Relaxed structures: I4/mmm La2BiO2(101) on Fm-3m Cu(100)

2 cells of La2BiO2(101) on 9 of Cu(100), with [1-1-1] along [011]; the film is strained by +0.8% and −4.7% in the plane and +2.5% along its normal. The learned potential PET-MAD placed the film on the substrate, for up to three pairs of terminations. DFT then relaxed up to 6 Å on each side of the interface, with the rest of the substrate held and the rest of the film rigid, and the same atoms of each slab alone.

The interface (6 Bi, 63 Cu, 12 La and 12 O atoms), relaxed in r2SCAN+rVV10:
93
Lattice="-7.5718 0 0 -2.5239 -7.5718 0 0 0 38.4" pbc="T T F"
Cu -7.572 -5.049 7.462
Cu -5.048 -5.049 7.462
Cu -2.524 -5.049 7.462
Cu -7.572 -2.525 7.462
Cu -5.048 -2.525 7.462
Cu -2.524 -2.525 7.462
Cu -5.048 -0.001 7.462
Cu -2.524 -0.001 7.462
Cu 0 -0.001 7.462
Cu -8.834 -6.311 9.18
Cu -6.311 -6.311 9.18
Cu -3.787 -6.311 9.18
Cu -6.311 -3.787 9.18
Cu -3.787 -3.787 9.18
Cu -1.263 -3.787 9.18
Cu -6.311 -1.263 9.18
Cu -3.787 -1.263 9.18
Cu -1.263 -1.263 9.18
Cu -7.571 -7.571 10.958
Cu -5.047 -7.571 10.958
Cu -2.523 -7.571 10.958
Cu -7.571 -5.047 10.958
Cu -5.047 -5.047 10.958
Cu -2.523 -5.047 10.958
Cu -7.571 -2.523 10.958
Cu -5.047 -2.523 10.958
Cu -2.523 -2.523 10.958
Cu -8.834 -6.31 12.712
Cu -6.31 -6.31 12.712
Cu -3.786 -6.31 12.712
Cu -6.31 -3.786 12.712
Cu -3.786 -3.786 12.712
Cu -1.262 -3.786 12.712
Cu -6.31 -1.262 12.712
Cu -3.786 -1.262 12.712
Cu -1.262 -1.262 12.712
Cu -7.586 -7.567 14.493
Cu -5.046 -7.567 14.499
Cu -7.57 -5.04 14.483
Cu -5.045 -5.039 14.504
Cu -2.533 -5.048 14.502
Cu -7.561 -2.535 14.493
Cu -5.049 -2.526 14.502
Cu -2.518 -2.533 14.497
Cu -7.573 -0.008 14.503
Cu -3.794 -1.275 16.25
Cu -8.869 -6.3 16.27
Cu -6.323 -6.279 16.256
Cu -3.804 -6.303 16.299
Cu -8.812 -3.798 16.288
Cu -6.281 -3.779 16.321
Cu -3.779 -3.795 16.305
Cu -6.313 -1.285 16.301
Cu -1.242 -1.268 16.273
Cu -7.616 -7.542 17.976
Cu -7.579 -5.061 18.021
Cu -2.42 -2.499 17.996
Cu -2.647 -0.036 17.983
Cu -2.491 -5.07 18.106
Cu -5.111 -5.015 18.139
Cu -7.51 -2.565 18.112
Cu -5.018 -2.458 18.114
Cu -7.554 -0.047 18.052
Bi -3.991 -6.655 20.058
Bi -3.537 -3.478 20.144
O -7.189 -2.146 21.043
O -8.278 -5.942 21.158
La -5.538 -0.598 21.161
La -6.715 -4.368 21.266
La -1.133 -1.622 22.716
La -2.327 -5.42 22.769
O -8.196 -3.857 23.086
O -6.936 -0.124 23.055
Bi -5.662 -6.59 23.945
Bi -4.398 -2.763 23.912
O -8.153 -1.794 25.043
O -9.379 -5.59 25.076
La -7.623 -4.059 25.382
La -6.38 -0.295 25.369
La -3.544 -5.019 26.569
La -2.282 -1.233 26.569
O -3.05 -7.29 26.991
O -1.788 -3.504 26.991
Bi -6.849 -6.267 28.296
Bi -5.587 -2.481 28.296
O -2.969 -5.225 28.948
O -1.707 -1.439 28.948
La -2.493 -7.48 29.217
La -1.231 -3.694 29.217
La -4.472 -4.74 30.517
La -3.21 -0.954 30.517
O -4.119 -6.966 30.943
O -2.857 -3.18 30.943

The strained slab of I4/mmm La2BiO2(101) alone (6 Bi, 12 La and 12 O atoms), relaxed in r2SCAN+rVV10:
30
Lattice="-7.5718 0 0 -2.5239 -7.5718 0 0 0 24" pbc="T T F"
Bi -4.92 -6.866 7.046
Bi -3.648 -3.066 7.043
O -8.568 -5.842 7.128
O -7.305 -2.058 7.127
La -6.959 -4.271 7.319
La -5.698 -0.483 7.318
La -2.397 -5.437 8.95
La -1.133 -1.653 8.95
O -8.159 -3.918 9.27
O -6.9 -0.128 9.271
Bi -5.706 -6.604 9.927
Bi -4.441 -2.808 9.921
O -9.374 -5.617 11.255
O -8.111 -1.833 11.257
La -7.611 -4.098 11.556
La -6.35 -0.312 11.556
La -3.547 -5.044 12.691
La -2.285 -1.258 12.691
O -3.053 -7.315 13.114
O -1.791 -3.529 13.114
Bi -6.851 -6.292 14.418
Bi -5.589 -2.506 14.418
O -2.972 -5.25 15.07
O -1.71 -1.464 15.07
La -10.068 -7.505 15.339
La -8.806 -3.719 15.339
La -4.474 -4.765 16.639
La -3.212 -0.979 16.639
O -4.122 -6.991 17.065
O -2.86 -3.205 17.065

The interface (6 Bi, 63 Cu, 12 La and 12 O atoms), relaxed in r2SCAN+rVV10:
93
Lattice="-7.5718 0 0 -2.5239 -7.5718 0 0 0 35.84" pbc="T T F"
Cu -7.572 -5.049 6.687
Cu -5.048 -5.049 6.687
Cu -2.524 -5.049 6.687
Cu -7.572 -2.525 6.687
Cu -5.048 -2.525 6.687
Cu -2.524 -2.525 6.687
Cu -5.048 -0.001 6.687
Cu -2.524 -0.001 6.687
Cu 0 -0.001 6.687
Cu -8.834 -6.311 8.405
Cu -6.311 -6.311 8.405
Cu -3.787 -6.311 8.405
Cu -6.311 -3.787 8.405
Cu -3.787 -3.787 8.405
Cu -1.263 -3.787 8.405
Cu -6.311 -1.263 8.405
Cu -3.787 -1.263 8.405
Cu -1.263 -1.263 8.405
Cu -7.571 -7.571 10.183
Cu -5.047 -7.571 10.183
Cu -2.523 -7.571 10.183
Cu -7.571 -5.047 10.183
Cu -5.047 -5.047 10.183
Cu -2.523 -5.047 10.183
Cu -7.571 -2.523 10.183
Cu -5.047 -2.523 10.183
Cu -2.523 -2.523 10.183
Cu -8.834 -6.31 11.937
Cu -6.31 -6.31 11.937
Cu -3.786 -6.31 11.937
Cu -6.31 -3.786 11.937
Cu -3.786 -3.786 11.937
Cu -1.262 -3.786 11.937
Cu -6.31 -1.262 11.937
Cu -3.786 -1.262 11.937
Cu -1.262 -1.262 11.937
Cu -7.562 -5.058 13.728
Cu -5.05 -5.053 13.716
Cu -2.525 -5.046 13.732
Cu -7.577 -2.51 13.722
Cu -5.045 -2.506 13.726
Cu -2.531 -2.506 13.727
Cu -5.022 -0.012 13.73
Cu -2.531 -0.013 13.726
Cu -0.012 -0.01 13.734
Cu -8.768 -6.346 15.478
Cu -3.827 -6.341 15.487
Cu -6.308 -3.801 15.484
Cu -8.818 -3.749 15.473
Cu -3.823 -3.728 15.489
Cu -6.295 -1.263 15.501
Cu -6.286 -6.336 15.567
Cu -1.325 -1.268 15.603
Cu -3.769 -1.232 15.637
Cu -2.504 -5.071 16.986
Cu -7.561 -2.562 17.203
Cu -7.513 -0.01 17.213
Cu -7.548 -5.055 17.293
Cu -5.041 -4.959 17.263
Cu -5.146 -2.484 17.316
Cu -7.571 -7.554 17.402
Cu -2.632 -2.618 17.404
Cu -5.029 -7.477 17.463
O -4.066 -7.024 19.26
O -2.674 -3.13 19.374
La -2.357 -5.414 19.736
La -1.004 -1.63 19.85
La -5.813 -6.398 20.79
La -4.506 -2.587 20.786
O -4.117 -4.852 21.13
O -2.83 -1.051 21.202
Bi -7.827 -3.888 22.228
Bi -6.532 -0.015 22.195
O -5.286 -6.57 23.11
O -4.028 -2.788 23.101
La -3.568 -5.041 23.507
La -2.292 -1.256 23.532
La -6.941 -6.042 24.822
La -5.68 -2.256 24.822
O -5.195 -4.519 25.078
O -3.933 -0.733 25.078
Bi -2.593 -7.332 26.371
Bi -1.331 -3.546 26.371
O -6.365 -6.227 27.086
O -5.103 -2.441 27.086
La -4.577 -4.703 27.404
La -3.315 -0.917 27.404
La -7.61 -5.864 29.031
La -6.348 -2.078 29.031
O -5.996 -4.297 29.192
O -4.734 -0.511 29.192
Bi -3.343 -7.068 29.309
Bi -2.081 -3.282 29.309

The strained slab of I4/mmm La2BiO2(101) alone (6 Bi, 12 La and 12 O atoms), relaxed in r2SCAN+rVV10:
30
Lattice="-7.5718 0 0 -2.5239 -7.5718 0 0 0 24" pbc="T T F"
O -4.19 -6.899 7.008
O -2.926 -3.117 7.007
La -2.552 -5.344 7.466
La -1.293 -1.556 7.462
La -5.858 -6.373 8.72
La -4.593 -2.59 8.719
O -4.107 -4.846 8.979
O -2.846 -1.058 8.977
Bi -7.813 -3.803 9.72
Bi -6.562 -0.043 9.721
O -5.213 -6.587 10.908
O -3.95 -2.802 10.909
La -3.453 -5.064 11.306
La -2.192 -1.278 11.305
La -6.926 -6.028 12.537
La -5.664 -2.242 12.537
O -5.18 -4.505 12.792
O -3.918 -0.719 12.792
Bi -2.578 -7.318 14.085
Bi -1.316 -3.532 14.085
O -6.35 -6.213 14.8
O -5.088 -2.428 14.8
La -4.561 -4.689 15.118
La -3.3 -0.903 15.118
La -7.595 -5.85 16.745
La -6.333 -2.064 16.745
O -5.981 -4.283 16.906
O -4.719 -0.497 16.906
Bi -3.328 -7.054 17.023
Bi -2.066 -3.268 17.023
